Relaxed structures from a DFT study of an adlayer of IrCp on Al/Ir-terminated IrAl(110)

They can include metastable forms and reference structures, such as a clean host or a free molecule. Learned potentials proposed many of the starting structures, and made any amorphous part.

A slab (Al56C45H45Ir65), relaxed in rev-vdW-DF2 with the first 56 atoms held:
211
Lattice="14.7277 0 0 -4.9092 12.1497 0 0 0 25" pbc="T T F"
Al 3.682 0 6
Al 11.046 0 6
Ir 1.227 0.868 6
Ir 8.591 0.868 6
Al 6.137 1.736 6
Al 13.5 1.736 6
Ir 3.682 2.603 6
Ir 11.046 2.603 6
Al 1.227 3.471 6
Al 8.591 3.471 6
Ir -1.227 4.339 6
Ir 6.137 4.339 6
Al 3.682 5.207 6
Al 11.046 5.207 6
Ir 1.227 6.075 6
Ir 8.591 6.075 6
Al -1.227 6.943 6
Al 6.137 6.943 6
Ir 3.682 7.811 6
Ir 11.046 7.811 6
Al 1.227 8.678 6
Al 8.591 8.678 6
Ir -1.227 9.546 6
Ir 6.137 9.546 6
Al -3.682 10.414 6
Al 3.682 10.414 6
Ir 1.227 11.282 6
Ir 8.591 11.282 6
Al 0 0 8.126
Al 7.364 0 8.126
Ir 4.909 0.868 8.126
Ir 12.273 0.868 8.126
Al 2.455 1.736 8.126
Al 9.819 1.736 8.126
Ir 0 2.603 8.126
Ir 7.364 2.603 8.126
Al 4.909 3.471 8.126
Al 12.273 3.471 8.126
Ir 2.455 4.339 8.126
Ir 9.819 4.339 8.126
Al 0 5.207 8.126
Al 7.364 5.207 8.126
Ir -2.455 6.075 8.126
Ir 4.909 6.075 8.126
Al 2.455 6.943 8.126
Al 9.819 6.943 8.126
Ir 0 7.811 8.126
Ir 7.364 7.811 8.126
Al -2.455 8.678 8.126
Al 4.909 8.678 8.126
Ir 2.455 9.546 8.126
Ir 9.819 9.546 8.126
Al 0 10.414 8.126
Al 7.364 10.414 8.126
Ir -2.455 11.282 8.126
Ir 4.909 11.282 8.126
Al 3.673 0.01 10.24
Ir 1.217 0.875 10.228
Ir 8.576 0.859 10.217
Al 6.136 1.748 10.23
Ir 3.674 2.626 10.185
Ir 11.054 2.604 10.175
Al 8.57 3.429 10.242
Ir -1.219 4.35 10.243
Al 3.72 5.226 10.245
Ir 1.231 6.066 10.187
Ir 8.594 6.053 10.186
Al 6.136 6.937 10.247
Ir 3.707 7.816 10.236
Ir 11.044 7.815 10.223
Al 1.253 8.696 10.221
Ir -1.239 9.563 10.185
Ir 6.103 9.585 10.247
Ir 1.23 11.27 10.193
Ir 8.571 11.283 10.205
Al 10.996 -0.001 10.252
Al 13.522 1.755 10.3
Al 1.204 3.456 10.298
Ir 6.139 4.334 10.264
Al 11.08 5.228 10.279
Al -1.251 6.935 10.301
Al 8.568 8.68 10.26
Al -3.704 10.422 10.306
Al 3.681 10.418 10.283
Ir 4.925 0.914 12.215
Ir 9.76 4.243 12.215
Ir 7.296 7.785 12.249
Ir 0.082 7.91 12.23
Ir 12.15 0.813 12.251
Ir 2.55 4.419 12.255
Ir 9.742 9.521 12.318
Ir 2.399 9.569 12.335
Ir -2.429 11.347 12.317
Al 2.58 1.903 12.414
Ir 0.012 2.609 12.401
Ir 7.374 2.577 12.369
Al 12.156 3.37 12.385
Ir 4.911 6.059 12.407
Ir 12.255 6.103 12.396
Al 9.7 6.799 12.358
Al 2.427 6.947 12.387
Al -2.293 8.814 12.384
Al -0.017 10.478 12.408
Ir 4.876 11.351 12.409
Al 2.419 12.126 12.388
Al 9.623 12.066 12.423
Al 7.32 5.17 12.533
Al 0.192 5.338 12.455
Al 4.905 8.76 12.532
Al 4.995 3.48 12.632
Al 7.304 10.368 12.566
Al 9.931 1.847 12.847
Ir 10.941 7.985 14.038
Ir 1.365 0.704 14.081
Ir -1.282 4.408 14.076
Ir 3.811 7.508 14.414
Ir 8.422 0.883 14.482
Ir 8.53 3.718 14.528
H 5.541 0.098 14.616
Ir 11.134 0.122 14.622
Ir 3.758 4.965 14.571
H 8.424 6.663 14.578
Ir 1.405 8.156 14.592
H -1.552 7.628 14.652
H 13.67 1.35 14.938
H 2.495 10.312 14.989
H 8.728 10.778 14.991
H 4.146 2.075 15.059
H 1.599 3 15.083
H 6.631 7.903 15.126
H 10.73 5.436 15.205
C 8.532 5.795 15.226
C 6.41 0.149 15.274
C -0.707 7.889 15.292
H 4.763 9.783 15.289
H -0.712 10.125 15.287
H 10.392 9.758 15.365
C 12.979 0.726 15.506
C 2.487 11.289 15.465
C 8.041 11.437 15.518
C 3.797 2.969 15.566
C 2.454 3.445 15.592
C 9.756 5.162 15.599
C -0.255 9.199 15.625
H 11.956 3.756 15.711
H 6.413 5.397 15.747
H 0.057 5.871 15.775
C 4.712 8.834 15.839
H -3.37 11.132 15.816
C 7.454 5.126 15.888
C 0.14 6.943 15.927
C 5.916 8.011 15.942
C 10.497 8.817 15.946
C 6.811 1.294 16.019
H 6.272 2.224 16.041
H -0.827 11.948 16.006
C 1.826 0.022 16.051
C 12.809 4.325 16.12
H 8.302 8.329 16.11
C 4.592 3.893 16.329
C 11.937 1.18 16.382
H -0.345 2.696 16.44
C 2.425 4.643 16.363
C 7.016 11.02 16.438
C 3.447 11.782 16.395
C 3.209 0.174 16.525
C 9.434 4.117 16.523
H 11.72 2.206 16.64
H 5.642 3.801 16.551
H 1.537 5.21 16.581
C 9.265 8.364 16.6
C 0.834 9.057 16.554
C 8.011 0.968 16.74
C 8.011 4.12 16.725
C 1.093 7.661 16.727
H 6.778 9.994 16.697
C -0.797 3.628 16.761
C 3.742 4.924 16.828
H 11.753 6.219 16.827
H 4.259 11.198 16.792
H -2.202 9.186 16.933
C 11.32 0.031 16.967
H 10.143 3.469 17.027
C -2.203 5.472 16.979
C -3.217 8.818 17.021
C 1.014 0.663 17.108
H 1.337 9.878 17.053
H -0.069 0.634 17.166
C 6.008 7.508 17.23
C 4.104 8.766 17.169
H 8.554 1.605 17.431
H 7.472 3.483 17.42
H 4.054 5.777 17.425
H 1.861 7.237 17.366
H 3.208 9.29 17.479
H 6.803 6.874 17.618
H 10.546 0.062 17.727
C 3.216 0.875 17.701
C -0.435 4.336 17.889
C 9.535 8.057 17.906
C -1.31 5.468 18.028
C 4.891 7.983 17.988
C 1.852 1.182 18.06
C 10.93 8.349 18.167
H 4.1 1.156 18.276
H 0.375 4.069 18.567
H 8.823 7.691 18.644
H -1.267 6.213 18.823
H 1.539 1.695 18.97
H 4.697 7.758 19.038
H -3.303 8.239 19.132

A slab (Al56C45H45Ir65), relaxed in rev-vdW-DF2 with the first 56 atoms held:
211
Lattice="14.7277 0 0 -4.9092 12.1497 0 0 0 25" pbc="T T F"
Al 3.682 0 6
Al 11.046 0 6
Ir 1.227 0.868 6
Ir 8.591 0.868 6
Al 6.137 1.736 6
Al 13.5 1.736 6
Ir 3.682 2.603 6
Ir 11.046 2.603 6
Al 1.227 3.471 6
Al 8.591 3.471 6
Ir -1.227 4.339 6
Ir 6.137 4.339 6
Al 3.682 5.207 6
Al 11.046 5.207 6
Ir 1.227 6.075 6
Ir 8.591 6.075 6
Al -1.227 6.943 6
Al 6.137 6.943 6
Ir 3.682 7.811 6
Ir 11.046 7.811 6
Al 1.227 8.678 6
Al 8.591 8.678 6
Ir -1.227 9.546 6
Ir 6.137 9.546 6
Al -3.682 10.414 6
Al 3.682 10.414 6
Ir 1.227 11.282 6
Ir 8.591 11.282 6
Al 0 0 8.126
Al 7.364 0 8.126
Ir 4.909 0.868 8.126
Ir 12.273 0.868 8.126
Al 2.455 1.736 8.126
Al 9.819 1.736 8.126
Ir 0 2.603 8.126
Ir 7.364 2.603 8.126
Al 4.909 3.471 8.126
Al 12.273 3.471 8.126
Ir 2.455 4.339 8.126
Ir 9.819 4.339 8.126
Al 0 5.207 8.126
Al 7.364 5.207 8.126
Ir -2.455 6.075 8.126
Ir 4.909 6.075 8.126
Al 2.455 6.943 8.126
Al 9.819 6.943 8.126
Ir 0 7.811 8.126
Ir 7.364 7.811 8.126
Al -2.455 8.678 8.126
Al 4.909 8.678 8.126
Ir 2.455 9.546 8.126
Ir 9.819 9.546 8.126
Al 0 10.414 8.126
Al 7.364 10.414 8.126
Ir -2.455 11.282 8.126
Ir 4.909 11.282 8.126
Al 10.983 0.014 10.224
Ir 1.214 0.876 10.231
Ir 8.549 0.872 10.23
Al 6.117 1.744 10.221
Ir 3.679 2.613 10.197
Ir 11.066 2.606 10.166
Al 8.599 3.439 10.215
Ir -1.213 4.344 10.244
Ir 6.139 4.355 10.233
Al 3.71 5.23 10.242
Ir 8.613 6.038 10.196
Ir 1.223 6.073 10.19
Al 6.141 6.948 10.22
Ir 3.701 7.824 10.227
Ir 11.063 7.79 10.222
Al 1.247 8.697 10.231
Ir -1.243 9.563 10.203
Ir 6.118 9.581 10.213
Ir 1.232 11.268 10.223
Ir 8.561 11.29 10.204
Al 3.69 0.013 10.295
Al 13.528 1.766 10.303
Al 1.199 3.454 10.307
Al 11.077 5.201 10.315
Al -1.252 6.927 10.312
Al 8.593 8.674 10.254
Al -3.697 10.416 10.3
Al 3.682 10.425 10.278
Ir 12.114 0.834 12.231
Ir 7.314 7.769 12.218
Ir 0.081 7.904 12.247
Ir 4.998 0.969 12.298
Ir 7.308 2.636 12.313
Ir 9.735 4.138 12.27
Ir 2.534 4.42 12.254
Ir 9.771 9.515 12.294
Ir -2.455 11.349 12.336
Al 2.603 1.88 12.415
Ir 0.001 2.599 12.431
Al 12.103 3.335 12.411
Ir 4.907 6.109 12.369
Ir 12.274 6.053 12.436
Al 9.73 6.791 12.356
Al 2.401 6.92 12.416
Al -2.33 8.798 12.416
Ir 2.423 9.556 12.357
Al -0.019 10.493 12.433
Ir 4.951 11.362 12.366
Al 2.498 12.098 12.449
Al 9.589 12.055 12.411
Al 7.313 5.209 12.495
Al 0.165 5.319 12.463
Al 4.952 8.782 12.472
Al 4.938 3.546 12.564
Al 7.366 10.3 12.557
Al 9.676 1.698 13.189
Ir 1.283 0.746 14.065
Ir -1.3 4.349 14.111
Ir 11.026 7.862 14.098
Ir 3.81 7.671 14.354
Ir 6.477 11.978 14.448
Ir 8.35 3.797 14.545
Ir 7.274 1.403 14.579
Ir 3.789 5.129 14.56
H 8.491 6.753 14.561
Ir 1.36 8.282 14.588
H 2.696 10.628 14.718
H 3.583 2.225 14.799
H -1.418 7.294 14.764
H 8.91 9.336 15.028
H 4.864 9.951 15.146
H 9.227 11.413 15.108
H 0.211 11.572 15.139
H 13.275 1.809 15.161
H 10.69 5.329 15.245
C 8.524 5.888 15.219
H 6.637 7.965 15.295
H -3.28 10.217 15.323
C 2.435 11.489 15.331
C 3.571 3.111 15.426
C -0.616 7.69 15.383
H -1.013 9.895 15.368
H 1.399 3.719 15.465
C 12.787 0.968 15.649
C 9.686 5.159 15.621
C 8.31 11.76 15.579
C 1.118 11.976 15.571
H 6.368 5.67 15.72
C 9.66 8.894 15.675
C -0.381 9.066 15.682
H 3.747 0.526 15.762
H 5.742 3.412 15.801
C 2.423 3.883 15.792
C 4.723 9.055 15.77
C -3.683 9.3 15.761
H 12.031 3.548 15.917
C 7.385 5.329 15.88
H 0.49 5.832 15.903
H 9.319 0.035 16.041
C 4.726 3.747 15.979
C 0.399 6.908 16.007
C 5.862 8.177 16.032
C 8.248 0.153 16.081
H 1.428 1.832 16.106
C 1.55 0.732 16.188
C 12.902 4.167 16.193
C 7.366 10.947 16.3
C 2.93 0.266 16.414
C 11.549 0.974 16.373
C 6.12 0.917 16.502
H 7.431 9.88 16.468
H 10.933 1.847 16.567
C 9.263 4.172 16.571
C 2.869 4.945 16.634
C 0.755 9.128 16.563
C 7.844 4.294 16.74
C 4.288 4.878 16.744
H 11.852 6.13 16.678
C 7.494 1.097 16.836
H -0.32 2.553 16.763
C 1.238 7.799 16.756
C 9.372 8.103 16.825
C 6.363 11.789 16.823
H 5.283 1.48 16.902
C -2.111 5.406 16.927
C -0.735 3.535 16.952
C -3.164 8.687 16.962
H 1.152 10.023 17.029
H 9.914 3.488 17.108
H 2.234 5.668 17.122
H 8.406 7.678 17.075
C 4.034 9.166 17.055
H 3.173 9.798 17.241
C 0.787 0.151 17.306
H 4.905 5.582 17.297
H -2.148 8.782 17.332
H 7.222 3.719 17.418
H 2.108 7.553 17.356
C 5.82 7.778 17.357
H 14.475 0.359 17.537
H 7.902 1.816 17.536
H 5.545 11.457 17.456
C -1.946 11.61 17.52
C 10.537 7.983 17.598
H 6.527 7.118 17.86
H -1.072 11.094 17.918
C -0.384 4.355 17.999
C -1.242 5.512 17.987
C 4.689 8.396 17.991
C -3.276 11.557 18.084
H 10.632 7.414 18.523
H 0.395 4.146 18.733
H -1.206 6.337 18.699
H 4.41 8.278 19.038
H -3.552 11.022 18.991

A slab (Al56C45H45Ir65), relaxed in rev-vdW-DF2 with the first 56 atoms held:
211
Lattice="14.7277 0 0 -4.9092 12.1497 0 0 0 25" pbc="T T F"
Al 3.682 0 6
Al 11.046 0 6
Ir 1.227 0.868 6
Ir 8.591 0.868 6
Al 6.137 1.736 6
Al 13.5 1.736 6
Ir 3.682 2.603 6
Ir 11.046 2.603 6
Al 1.227 3.471 6
Al 8.591 3.471 6
Ir -1.227 4.339 6
Ir 6.137 4.339 6
Al 3.682 5.207 6
Al 11.046 5.207 6
Ir 1.227 6.075 6
Ir 8.591 6.075 6
Al -1.227 6.943 6
Al 6.137 6.943 6
Ir 3.682 7.811 6
Ir 11.046 7.811 6
Al 1.227 8.678 6
Al 8.591 8.678 6
Ir -1.227 9.546 6
Ir 6.137 9.546 6
Al -3.682 10.414 6
Al 3.682 10.414 6
Ir 1.227 11.282 6
Ir 8.591 11.282 6
Al 0 0 8.126
Al 7.364 0 8.126
Ir 4.909 0.868 8.126
Ir 12.273 0.868 8.126
Al 2.455 1.736 8.126
Al 9.819 1.736 8.126
Ir 0 2.603 8.126
Ir 7.364 2.603 8.126
Al 4.909 3.471 8.126
Al 12.273 3.471 8.126
Ir 2.455 4.339 8.126
Ir 9.819 4.339 8.126
Al 0 5.207 8.126
Al 7.364 5.207 8.126
Ir -2.455 6.075 8.126
Ir 4.909 6.075 8.126
Al 2.455 6.943 8.126
Al 9.819 6.943 8.126
Ir 0 7.811 8.126
Ir 7.364 7.811 8.126
Al -2.455 8.678 8.126
Al 4.909 8.678 8.126
Ir 2.455 9.546 8.126
Ir 9.819 9.546 8.126
Al 0 10.414 8.126
Al 7.364 10.414 8.126
Ir -2.455 11.282 8.126
Ir 4.909 11.282 8.126
Al 10.983 0.014 10.225
Ir 1.214 0.876 10.231
Ir 8.55 0.872 10.23
Al 6.117 1.745 10.221
Ir 3.679 2.613 10.197
Ir 11.065 2.606 10.166
Al 8.599 3.439 10.215
Ir -1.213 4.345 10.244
Ir 6.139 4.355 10.233
Al 3.71 5.231 10.242
Ir 8.613 6.038 10.196
Ir 1.223 6.073 10.19
Al 6.141 6.948 10.22
Ir 3.701 7.824 10.227
Ir 11.063 7.79 10.222
Al 1.247 8.697 10.231
Ir -1.243 9.563 10.203
Ir 6.118 9.581 10.213
Ir 1.232 11.269 10.223
Ir 8.562 11.29 10.204
Al 3.69 0.013 10.295
Al 13.528 1.766 10.303
Al 1.199 3.455 10.307
Al 11.077 5.201 10.315
Al -1.252 6.927 10.312
Al 8.593 8.674 10.254
Al -3.697 10.416 10.3
Al 3.682 10.425 10.278
Ir 12.113 0.835 12.232
Ir 7.314 7.769 12.218
Ir 0.081 7.905 12.247
Ir 4.997 0.969 12.297
Ir 7.308 2.636 12.313
Ir 9.735 4.139 12.269
Ir 2.534 4.42 12.254
Ir 9.772 9.515 12.294
Ir -2.454 11.349 12.336
Al 2.603 1.881 12.415
Ir 0.001 2.6 12.431
Al 12.103 3.336 12.411
Ir 4.907 6.109 12.369
Ir 12.274 6.054 12.436
Al 9.73 6.791 12.356
Al 2.401 6.921 12.415
Al -2.33 8.798 12.416
Ir 2.423 9.556 12.356
Al -0.019 10.494 12.432
Ir 4.951 11.362 12.367
Al 2.498 12.099 12.449
Al 9.588 12.055 12.411
Al 7.313 5.209 12.495
Al 0.165 5.32 12.463
Al 4.952 8.783 12.472
Al 4.938 3.546 12.564
Al 7.366 10.3 12.557
Al 9.677 1.699 13.189
Ir 1.282 0.746 14.065
Ir -1.299 4.35 14.11
Ir 11.026 7.862 14.097
Ir 3.808 7.672 14.353
Ir 6.478 11.978 14.448
Ir 8.352 3.798 14.546
Ir 7.275 1.405 14.58
Ir 3.791 5.13 14.559
H 8.497 6.754 14.563
Ir 1.36 8.284 14.588
H 2.703 10.632 14.718
H 3.589 2.224 14.8
H -1.419 7.297 14.764
H 8.903 9.328 15.029
H 4.864 9.953 15.141
H 9.227 11.409 15.108
H 0.215 11.571 15.136
H 13.279 1.805 15.164
H 10.694 5.325 15.246
C 8.529 5.889 15.22
H 6.632 7.962 15.295
H -3.289 10.219 15.322
C 2.439 11.492 15.331
C 3.574 3.111 15.427
C -0.616 7.694 15.383
H -1.015 9.898 15.368
H 1.402 3.718 15.459
C 9.689 5.157 15.622
C 8.311 11.756 15.579
C 1.121 11.976 15.569
C 12.789 0.965 15.651
H 6.372 5.673 15.723
C 9.655 8.892 15.679
C -0.383 9.07 15.681
H 3.747 0.517 15.762
H 5.744 3.414 15.806
C 2.425 3.883 15.789
C 4.721 9.058 15.766
C -3.688 9.299 15.759
H 12.034 3.547 15.918
C 7.389 5.331 15.882
H 0.49 5.835 15.902
H 9.32 0.042 16.044
C 4.728 3.748 15.981
C 0.398 6.912 16.007
C 5.858 8.178 16.03
C 8.25 0.158 16.082
H 1.434 1.834 16.105
C 1.55 0.734 16.187
C 12.904 4.168 16.193
C 7.366 10.943 16.298
C 2.928 0.263 16.415
C 11.553 0.972 16.376
C 6.119 0.917 16.5
H 7.429 9.876 16.465
H 10.938 1.845 16.572
C 9.265 4.17 16.572
C 2.868 4.946 16.631
C 0.754 9.132 16.562
C 7.847 4.295 16.742
C 4.287 4.88 16.744
H 11.85 6.129 16.681
C 7.492 1.1 16.836
H -0.313 2.558 16.757
C 1.237 7.804 16.756
C 9.37 8.105 16.831
C 6.364 11.787 16.824
H 5.28 1.478 16.899
C -0.729 3.539 16.948
C -2.11 5.407 16.928
C -3.166 8.69 16.961
H 1.149 10.028 17.028
H 9.915 3.485 17.108
H 2.232 5.671 17.116
H 8.405 7.679 17.085
C 4.031 9.173 17.051
H 3.172 9.808 17.236
C 0.785 0.159 17.307
H 4.903 5.585 17.297
H -2.149 8.787 17.328
H 7.224 3.722 17.42
H 2.108 7.558 17.356
C 5.813 7.781 17.357
H 14.474 0.371 17.538
H 7.898 1.819 17.538
H 5.545 11.454 17.455
C -1.95 11.612 17.524
C 10.538 7.987 17.601
H 6.518 7.12 17.861
H -1.079 11.093 17.925
C -0.377 4.359 17.994
C -1.238 5.514 17.985
C 4.684 8.403 17.988
C -3.28 11.566 18.088
H 10.636 7.42 18.527
H 0.405 4.151 18.726
H -1.203 6.339 18.698
H 4.404 8.288 19.036
H -3.559 11.035 18.997

A slab (Al56C50H50Ir66), relaxed in rev-vdW-DF2 with the first 56 atoms held:
222
Lattice="14.7277 0 0 -4.9092 12.1497 0 0 0 25" pbc="T T F"
Al 3.682 0 6
Al 11.046 0 6
Ir 1.227 0.868 6
Ir 8.591 0.868 6
Al 6.137 1.736 6
Al 13.5 1.736 6
Ir 3.682 2.603 6
Ir 11.046 2.603 6
Al 1.227 3.471 6
Al 8.591 3.471 6
Ir -1.227 4.339 6
Ir 6.137 4.339 6
Al 3.682 5.207 6
Al 11.046 5.207 6
Ir 1.227 6.075 6
Ir 8.591 6.075 6
Al -1.227 6.943 6
Al 6.137 6.943 6
Ir 3.682 7.811 6
Ir 11.046 7.811 6
Al 1.227 8.678 6
Al 8.591 8.678 6
Ir -1.227 9.546 6
Ir 6.137 9.546 6
Al -3.682 10.414 6
Al 3.682 10.414 6
Ir 1.227 11.282 6
Ir 8.591 11.282 6
Al 0 0 8.126
Al 7.364 0 8.126
Ir 4.909 0.868 8.126
Ir 12.273 0.868 8.126
Al 2.455 1.736 8.126
Al 9.819 1.736 8.126
Ir 0 2.603 8.126
Ir 7.364 2.603 8.126
Al 4.909 3.471 8.126
Al 12.273 3.471 8.126
Ir 2.455 4.339 8.126
Ir 9.819 4.339 8.126
Al 0 5.207 8.126
Al 7.364 5.207 8.126
Ir -2.455 6.075 8.126
Ir 4.909 6.075 8.126
Al 2.455 6.943 8.126
Al 9.819 6.943 8.126
Ir 0 7.811 8.126
Ir 7.364 7.811 8.126
Al -2.455 8.678 8.126
Al 4.909 8.678 8.126
Ir 2.455 9.546 8.126
Ir 9.819 9.546 8.126
Al 0 10.414 8.126
Al 7.364 10.414 8.126
Ir -2.455 11.282 8.126
Ir 4.909 11.282 8.126
Al 3.677 0.003 10.24
Ir 8.593 0.84 10.213
Ir 1.22 0.853 10.223
Al 6.148 1.748 10.22
Al 13.498 1.759 10.216
Ir 3.691 2.603 10.21
Ir 11.042 2.612 10.2
Ir -1.261 4.38 10.23
Ir 6.131 4.357 10.231
Al 3.67 5.19 10.218
Al 11.008 5.217 10.233
Ir 1.206 6.073 10.212
Ir 8.57 6.086 10.233
Al -1.245 6.968 10.205
Al 6.149 6.95 10.183
Ir 3.679 7.8 10.187
Ir 11.038 7.824 10.209
Ir 6.139 9.544 10.21
Ir -1.23 9.584 10.222
Ir 8.586 11.31 10.237
Al 6.142 12.135 10.212
Al 1.206 3.475 10.271
Al 8.574 3.48 10.277
Al 1.227 8.697 10.29
Al 8.598 8.697 10.256
Al -3.691 10.423 10.31
Al 3.682 10.397 10.293
Ir 1.224 11.293 10.264
Ir 4.863 6.198 12.212
Ir 4.902 0.967 12.318
Ir 12.241 0.951 12.293
Ir -0.119 2.612 12.26
Ir 7.262 2.59 12.269
Ir 2.494 4.414 12.286
Ir 9.857 4.433 12.315
Ir 12.199 6.16 12.312
Ir -0.162 7.827 12.258
Ir 7.299 7.858 12.313
Ir 2.454 9.533 12.334
Ir 9.711 9.502 12.334
Ir 5.043 11.396 12.326
Al 2.43 1.835 12.386
Al 9.789 1.843 12.358
Al 2.313 6.95 12.42
Al -2.542 8.79 12.427
Ir -2.365 11.429 12.376
Al 0.004 5.185 12.493
Al 4.965 8.847 12.495
Al -4.876 12.095 12.508
Al 2.569 12.084 12.482
Al 4.938 3.554 12.617
Al 7.381 5.141 12.565
Al 12.239 3.51 12.732
Al 0.048 10.389 12.67
Al 9.832 6.958 12.979
Al 7.426 10.356 13.054
Ir 3.806 7.586 14.254
H 0.99 3.225 14.433
Ir 6.34 6.511 14.395
Ir 6.298 0.928 14.534
Ir 4.051 5.021 14.488
Ir -1.322 6.432 14.534
H 1.067 8.362 14.47
Ir -0.835 11.92 14.517
Ir 6.387 12.025 14.549
Ir 13.425 1.196 14.553
H 9.129 2.136 14.606
Ir 11.24 5.104 14.567
Ir 8.453 8.281 14.632
H -3.25 9.435 15.018
H 1.524 0.62 15.121
C 0.401 2.568 15.061
H 2.765 2.791 15.114
C 0.42 7.78 15.108
C 8.328 1.706 15.194
H 9.164 10.696 15.214
H 8.785 5.426 15.322
H 1.506 5.822 15.264
H 4.063 9.922 15.294
H 3.904 11.683 15.33
C 0.701 1.235 15.487
H 7.119 3.513 15.535
H -1.336 3.867 15.492
H -1.288 9.162 15.469
C 8.179 0.362 15.628
C 0.661 6.445 15.557
C -0.811 2.944 15.718
C -0.823 8.202 15.673
C 3.445 9.128 15.707
C 7.263 2.464 15.752
H 5.178 3.129 15.785
C 3.037 3.569 15.823
C 8.117 6.144 15.804
H 10.911 2.739 15.885
C 10.865 9.516 15.912
C 9.439 9.847 15.857
H 1.447 10.124 15.909
H -2.169 11.147 16.124
C 4.405 3.744 16.224
C 2.153 9.397 16.302
C 10.607 3.638 16.421
H 6.487 4.779 16.415
C 6.828 5.801 16.368
C -0.225 0.864 16.516
C -0.344 6.112 16.521
C 8.627 7.303 16.539
H 5.071 7.822 16.548
C 4.01 8.034 16.461
C 7.102 0.313 16.571
C -1.267 7.191 16.596
H 6.226 9.502 16.553
C -1.273 11.676 16.563
C 6.541 1.608 16.668
C 13.562 1.921 16.664
C 11.464 4.768 16.722
H 9.697 7.4 16.73
C 6.357 11.749 16.664
H 7.454 11.831 16.703
H 12.535 4.633 16.836
C 2.225 3.979 16.937
H 2.671 1.55 17.02
H 1.144 3.931 16.987
C 5.865 10.414 17.021
H -0.378 5.204 17.112
H 1.867 11.602 17.14
H 9.617 12.08 17.078
H -2.161 7.24 17.202
C -3.472 9.41 17.228
H 5.687 1.862 17.291
C 9.506 3.715 17.301
H -0.148 9.846 17.281
C 9.053 9.98 17.275
C 3.28 0.722 17.361
H 12.721 1.944 17.351
H 8.71 2.984 17.395
C 1.967 8.538 17.384
C 6.631 6.663 17.532
C 3.072 7.67 17.463
C -0.513 10.838 17.505
C 10.575 0.506 17.599
C 4.396 4.253 17.566
C 7.671 7.524 17.639
H -2.47 9.232 17.608
H 8.06 10.226 17.631
H 10.716 1.578 17.672
C 10.811 5.498 17.802
C 3.063 4.376 17.983
H 1.084 8.47 18.018
C 4.949 10.527 18.038
C 9.648 4.838 18.15
C 10.13 9.711 18.071
H 5.269 4.474 18.175
H 5.774 6.618 18.202
H 3.211 6.883 18.2
H 11.184 6.398 18.288
H 7.789 8.26 18.426
C 4.836 11.916 18.402
H 4.401 9.71 18.505
C 3.846 0.619 18.601
C -0.365 11.499 18.691
H 8.934 5.15 18.909
H 2.731 4.735 18.957
H 9.107 0.159 19.195
H 10.147 9.721 19.162
H 3.772 1.36 19.397
H 0.177 11.135 19.564
